Relaxed surfaces of Cu2PtCo3 (P-3m1)

Miller indices refer to the conventional cell with roughly a = 5.1 Å, c = 12.5 Å. A slab's termination, or an adsorbate's site, needn't be the most stable one. Unless it was free, the lattice is the bulk crystal's, which may come from another functional.

A (0001) slab (12 Co, 8 Cu and 4 Pt atoms, net moment 24.6 μB), relaxed in r2SCAN:
24
Lattice="5.1502 0 0 -2.5751 4.4602 0 0 0 24.6632" pbc="T T F"
Cu 1.254 0.724 7.134
Cu 3.896 0.724 7.134
Cu 2.575 3.012 7.134
Cu 0 2.973 7.224
Pt 2.575 1.487 9.206
Co 0 1.436 9.268
Co -1.331 3.742 9.268
Co 1.331 3.742 9.268
Co 1.213 0.7 11.26
Co 3.937 0.7 11.26
Pt 0 2.973 11.344
Co 2.575 3.059 11.26
Pt 2.575 1.487 13.319
Co 0 1.401 13.403
Co -1.362 3.76 13.403
Co 1.362 3.76 13.403
Co 1.244 0.718 15.395
Co 3.907 0.718 15.395
Co 2.575 3.024 15.395
Pt 0 2.973 15.458
Cu 2.575 1.487 17.439
Cu 0 1.448 17.53
Cu -1.321 3.736 17.53
Cu 1.321 3.736 17.53

A (0001) slab with C added as an adsorbate (1 C, 36 Co, 24 Cu and 12 Pt atoms, net moment 73.4 μB), relaxed in r2SCAN with the first 36 atoms held:
73
Lattice="0 8.9204 0 -7.7253 4.4602 0 0 0 24.6632" pbc="T T F"
Cu -1.254 0.724 5.884
Cu -2.575 3.012 5.884
Cu -6.472 5.184 5.884
Cu -3.829 5.184 5.884
Cu -1.321 5.184 5.884
Cu -5.15 7.473 5.884
Cu 0 7.473 5.884
Cu -6.404 9.644 5.884
Cu -3.896 9.644 5.884
Cu -5.15 2.973 5.974
Cu 0 2.973 5.974
Cu -2.575 7.434 5.974
Co 0 1.436 8.018
Pt -2.575 1.487 7.956
Co -6.482 3.742 8.018
Co -3.819 3.742 8.018
Co -1.331 3.742 8.018
Pt -5.15 5.947 7.956
Co -2.575 5.896 8.018
Pt 0 5.947 7.956
Co -6.394 8.202 8.018
Co -3.907 8.202 8.018
Co -1.244 8.202 8.018
Co -5.15 10.356 8.018
Co -1.213 0.7 10.01
Co -2.575 3.059 10.01
Co -6.512 5.161 10.01
Co -3.788 5.161 10.01
Co -1.362 5.161 10.01
Co -5.15 7.519 10.01
Co 0 7.519 10.01
Co -6.363 9.621 10.01
Co -3.937 9.621 10.01
Pt -5.15 2.973 10.094
Pt 0 2.973 10.094
Pt -2.575 7.434 10.094
Pt -2.561 1.478 12.102
Co -3.79 3.758 12.132
Co -1.359 3.759 12.134
Pt -5.159 5.944 12.056
Co -2.578 5.861 12.133
Pt -0.002 5.955 12.056
Co -6.365 8.222 12.133
Co -3.935 8.218 12.134
Co -5.149 10.324 12.132
Co -0.01 1.387 12.164
Co -6.51 3.758 12.163
Co -1.206 8.236 12.164
Co -2.577 3.089 14.122
Co -3.828 5.193 14.117
Co -1.334 5.174 14.119
Co -5.148 7.488 14.119
Co -6.412 9.639 14.117
Co -3.964 9.608 14.122
Pt -5.136 2.965 14.195
Co -6.45 5.186 14.152
Pt -7.719 7.436 14.187
Pt -2.573 7.427 14.187
Co -7.716 11.913 14.152
Co -1.294 0.747 14.347
C -1.428 0.824 16.195
Cu -2.994 1.729 16.235
Cu -0.04 5.819 16.179
Cu -5.06 6.046 16.179
Cu -6.461 3.73 16.281
Cu -1.352 3.682 16.276
Cu -3.961 3.878 16.291
Cu -2.554 5.863 16.266
Cu -6.354 8.201 16.266
Cu -3.865 8.25 16.276
Cu -5.339 10.412 16.291
Cu -7.462 6.006 16.383
Cu -1.207 7.919 16.383

A (0001) slab (36 Co, 24 Cu and 12 Pt atoms, net moment 73.8 μB), relaxed in r2SCAN with the first 36 atoms held:
72
Lattice="0 8.9204 0 -7.7253 4.4602 0 0 0 24.6632" pbc="T T F"
Cu -1.254 0.724 5.884
Cu -2.575 3.012 5.884
Cu -6.472 5.184 5.884
Cu -3.829 5.184 5.884
Cu -1.321 5.184 5.884
Cu -5.15 7.473 5.884
Cu 0 7.473 5.884
Cu -6.404 9.644 5.884
Cu -3.896 9.644 5.884
Cu -5.15 2.973 5.974
Cu 0 2.973 5.974
Cu -2.575 7.434 5.974
Co 0 1.436 8.018
Pt -2.575 1.487 7.956
Co -6.482 3.742 8.018
Co -3.819 3.742 8.018
Co -1.331 3.742 8.018
Pt -5.15 5.947 7.956
Co -2.575 5.896 8.018
Pt 0 5.947 7.956
Co -6.394 8.202 8.018
Co -3.907 8.202 8.018
Co -1.244 8.202 8.018
Co -5.15 10.356 8.018
Co -1.213 0.7 10.01
Co -2.575 3.059 10.01
Co -6.512 5.161 10.01
Co -3.788 5.161 10.01
Co -1.362 5.161 10.01
Co -5.15 7.519 10.01
Co 0 7.519 10.01
Co -6.363 9.621 10.01
Co -3.937 9.621 10.01
Pt -5.15 2.973 10.094
Pt 0 2.973 10.094
Pt -2.575 7.434 10.094
Pt -2.576 1.487 12.069
Pt -5.151 5.948 12.068
Pt -0.001 5.947 12.068
Co -0.001 1.402 12.151
Co -6.512 3.76 12.153
Co -3.789 3.76 12.151
Co -1.363 3.76 12.152
Co -2.576 5.862 12.152
Co -6.365 8.22 12.152
Co -3.937 8.221 12.152
Co -1.214 8.22 12.151
Co -5.151 10.322 12.151
Co -1.244 0.718 14.14
Co -2.576 3.025 14.142
Co -6.481 5.18 14.141
Co -3.821 5.179 14.141
Co -1.333 5.18 14.141
Co -5.152 7.485 14.141
Co -0.001 7.483 14.141
Co -6.395 9.64 14.141
Co -3.908 9.639 14.142
Pt -5.15 2.973 14.205
Pt -0.002 2.975 14.207
Pt -2.577 7.435 14.207
Cu -2.584 1.492 16.184
Cu -5.158 5.951 16.184
Cu -0.007 5.952 16.184
Cu -0.008 1.452 16.274
Cu -6.478 3.74 16.272
Cu -3.838 3.741 16.277
Cu -1.329 3.742 16.274
Cu -2.584 5.913 16.275
Cu -6.413 8.202 16.275
Cu -3.905 8.2 16.274
Cu -1.261 8.201 16.274
Cu -5.158 10.374 16.277

A (0001) slab with CH3 added as an adsorbate (1 C, 36 Co, 24 Cu, 3 H and 12 Pt atoms, net moment 73.5 μB), relaxed in r2SCAN with the first 36 atoms held:
76
Lattice="0 8.9204 0 -7.7253 4.4602 0 0 0 24.6632" pbc="T T F"
Cu -1.254 0.724 5.884
Cu -2.575 3.012 5.884
Cu -6.472 5.184 5.884
Cu -3.829 5.184 5.884
Cu -1.321 5.184 5.884
Cu -5.15 7.473 5.884
Cu 0 7.473 5.884
Cu -6.404 9.644 5.884
Cu -3.896 9.644 5.884
Cu -5.15 2.973 5.974
Cu 0 2.973 5.974
Cu -2.575 7.434 5.974
Co 0 1.436 8.018
Pt -2.575 1.487 7.956
Co -6.482 3.742 8.018
Co -3.819 3.742 8.018
Co -1.331 3.742 8.018
Pt -5.15 5.947 7.956
Co -2.575 5.896 8.018
Pt 0 5.947 7.956
Co -6.394 8.202 8.018
Co -3.907 8.202 8.018
Co -1.244 8.202 8.018
Co -5.15 10.356 8.018
Co -1.213 0.7 10.01
Co -2.575 3.059 10.01
Co -6.512 5.161 10.01
Co -3.788 5.161 10.01
Co -1.362 5.161 10.01
Co -5.15 7.519 10.01
Co 0 7.519 10.01
Co -6.363 9.621 10.01
Co -3.937 9.621 10.01
Pt -5.15 2.973 10.094
Pt 0 2.973 10.094
Pt -2.575 7.434 10.094
Pt -2.574 1.488 12.061
Pt -5.151 5.946 12.061
Pt -0.001 5.948 12.061
Co -6.368 8.218 12.148
Co -3.933 8.217 12.148
Co -5.151 10.325 12.148
Co -0.002 1.409 12.16
Co -6.504 3.757 12.16
Co -3.797 3.757 12.161
Co -1.356 3.754 12.16
Co -2.573 5.87 12.161
Co -1.22 8.214 12.161
Co -1.243 0.72 14.132
Co -2.573 3.024 14.132
Co -6.481 5.176 14.132
Co -3.821 5.176 14.133
Co -1.333 5.181 14.133
Co -5.151 7.488 14.121
Co -0.003 7.485 14.132
Co -6.391 9.637 14.121
Co -3.91 9.637 14.121
Pt -7.704 7.446 14.25
Pt -2.597 7.446 14.252
Pt -5.151 11.869 14.251
Cu -2.542 1.507 16.152
Cu -5.151 5.908 16.152
Cu -0.035 5.967 16.153
Cu -3.819 3.739 16.283
Cu -1.328 3.745 16.283
Cu -7.722 5.899 16.283
Cu -2.579 5.898 16.285
Cu -6.407 8.197 16.319
Cu -3.896 8.197 16.319
Cu -1.247 8.205 16.284
Cu -5.151 10.369 16.32
Cu -6.482 12.659 16.283
C -5.146 8.918 17.951
H -6.024 8.414 18.383
H -4.274 8.404 18.385
H -5.14 9.925 18.393

A (0001) slab with CH3 added as an adsorbate (1 C, 36 Co, 24 Cu, 3 H and 12 Pt atoms, net moment 73.5 μB), relaxed in r2SCAN with the first 36 atoms held:
76
Lattice="0 8.9204 0 -7.7253 4.4602 0 0 0 24.6632" pbc="T T F"
Cu -1.254 0.724 5.884
Cu -2.575 3.012 5.884
Cu -6.472 5.184 5.884
Cu -3.829 5.184 5.884
Cu -1.321 5.184 5.884
Cu -5.15 7.473 5.884
Cu 0 7.473 5.884
Cu -6.404 9.644 5.884
Cu -3.896 9.644 5.884
Cu -5.15 2.973 5.974
Cu 0 2.973 5.974
Cu -2.575 7.434 5.974
Co 0 1.436 8.018
Pt -2.575 1.487 7.956
Co -6.482 3.742 8.018
Co -3.819 3.742 8.018
Co -1.331 3.742 8.018
Pt -5.15 5.947 7.956
Co -2.575 5.896 8.018
Pt 0 5.947 7.956
Co -6.394 8.202 8.018
Co -3.907 8.202 8.018
Co -1.244 8.202 8.018
Co -5.15 10.356 8.018
Co -1.213 0.7 10.01
Co -2.575 3.059 10.01
Co -6.512 5.161 10.01
Co -3.788 5.161 10.01
Co -1.362 5.161 10.01
Co -5.15 7.519 10.01
Co 0 7.519 10.01
Co -6.363 9.621 10.01
Co -3.937 9.621 10.01
Pt -5.15 2.973 10.094
Pt 0 2.973 10.094
Pt -2.575 7.434 10.094
Pt -5.147 5.949 12.061
Co -2.578 5.851 12.144
Pt -0.002 5.951 12.069
Co -3.947 8.222 12.144
Co -1.202 8.227 12.145
Pt -2.573 10.403 12.069
Co -6.506 3.757 12.151
Co -3.796 3.754 12.161
Co -1.357 3.754 12.154
Co -7.724 5.868 12.151
Co -6.372 8.216 12.161
Co -5.153 10.329 12.154
Co -2.582 3.026 14.132
Co -6.489 5.174 14.116
Co -1.334 5.171 14.133
Co -6.396 9.631 14.132
Co -3.914 9.64 14.133
Co -1.238 0.72 14.151
Pt -0.002 2.957 14.235
Co -3.831 5.191 14.155
Pt -2.57 7.436 14.17
Co -5.145 7.467 14.155
Co -7.721 11.949 14.151
Pt -5.165 11.9 14.235
Cu -2.557 1.486 16.175
Cu -5.174 5.933 16.227
Cu -1.285 8.178 16.249
Cu -7.716 10.423 16.175
Cu -3.774 3.722 16.255
Cu -6.46 3.763 16.332
Cu -1.302 3.756 16.282
Cu -7.696 5.905 16.332
Cu -2.567 5.921 16.258
Cu -3.881 8.197 16.258
Cu -6.389 8.252 16.255
Cu -5.124 10.376 16.282
C -6.4 5.225 17.961
H -5.505 5.742 18.337
H -6.381 4.226 18.42
H -7.256 5.742 18.42

A (0001) slab with CH3 added as an adsorbate (1 C, 36 Co, 24 Cu, 3 H and 12 Pt atoms, net moment 73.7 μB), relaxed in r2SCAN with the first 36 atoms held:
76
Lattice="0 8.9204 0 -7.7253 4.4602 0 0 0 24.6632" pbc="T T F"
Cu -1.254 0.724 5.884
Cu -2.575 3.012 5.884
Cu -6.472 5.184 5.884
Cu -3.829 5.184 5.884
Cu -1.321 5.184 5.884
Cu -5.15 7.473 5.884
Cu 0 7.473 5.884
Cu -6.404 9.644 5.884
Cu -3.896 9.644 5.884
Cu -5.15 2.973 5.974
Cu 0 2.973 5.974
Cu -2.575 7.434 5.974
Co 0 1.436 8.018
Pt -2.575 1.487 7.956
Co -6.482 3.742 8.018
Co -3.819 3.742 8.018
Co -1.331 3.742 8.018
Pt -5.15 5.947 7.956
Co -2.575 5.896 8.018
Pt 0 5.947 7.956
Co -6.394 8.202 8.018
Co -3.907 8.202 8.018
Co -1.244 8.202 8.018
Co -5.15 10.356 8.018
Co -1.213 0.7 10.01
Co -2.575 3.059 10.01
Co -6.512 5.161 10.01
Co -3.788 5.161 10.01
Co -1.362 5.161 10.01
Co -5.15 7.519 10.01
Co 0 7.519 10.01
Co -6.363 9.621 10.01
Co -3.937 9.621 10.01
Pt -5.15 2.973 10.094
Pt 0 2.973 10.094
Pt -2.575 7.434 10.094
Pt -2.576 1.487 12.074
Co -6.521 3.765 12.144
Co -3.78 3.765 12.144
Co -1.363 3.759 12.149
Co -7.724 5.86 12.149
Pt -5.15 5.946 12.074
Co -2.577 5.86 12.149
Co -6.363 8.222 12.149
Co -3.937 8.222 12.149
Co -1.212 8.219 12.149
Co -5.15 10.312 12.144
Pt -7.725 10.408 12.074
Co -1.241 0.716 14.14
Co -1.334 5.177 14.14
Co -5.15 7.488 14.14
Pt -5.15 2.973 14.169
Co -2.586 3.036 14.155
Pt 0 2.973 14.191
Co -6.486 5.163 14.155
Co -3.814 5.163 14.155
Pt -2.575 7.434 14.191
Co -6.378 9.642 14.155
Co -3.922 9.642 14.155
Co -7.714 11.956 14.155
Cu -2.542 1.468 16.153
Cu -0.033 5.928 16.153
Cu -5.15 5.985 16.153
Cu -6.431 3.713 16.334
Cu -3.87 3.713 16.334
Cu -1.328 3.728 16.263
Cu -7.715 5.906 16.263
Cu -2.585 5.906 16.263
Cu -6.408 8.206 16.263
Cu -3.893 8.206 16.263
Cu -1.247 8.188 16.263
Cu -5.15 10.415 16.334
C -5.15 2.973 17.98
H -6.026 3.479 18.413
H -4.274 3.479 18.413
H -5.15 10.883 18.413
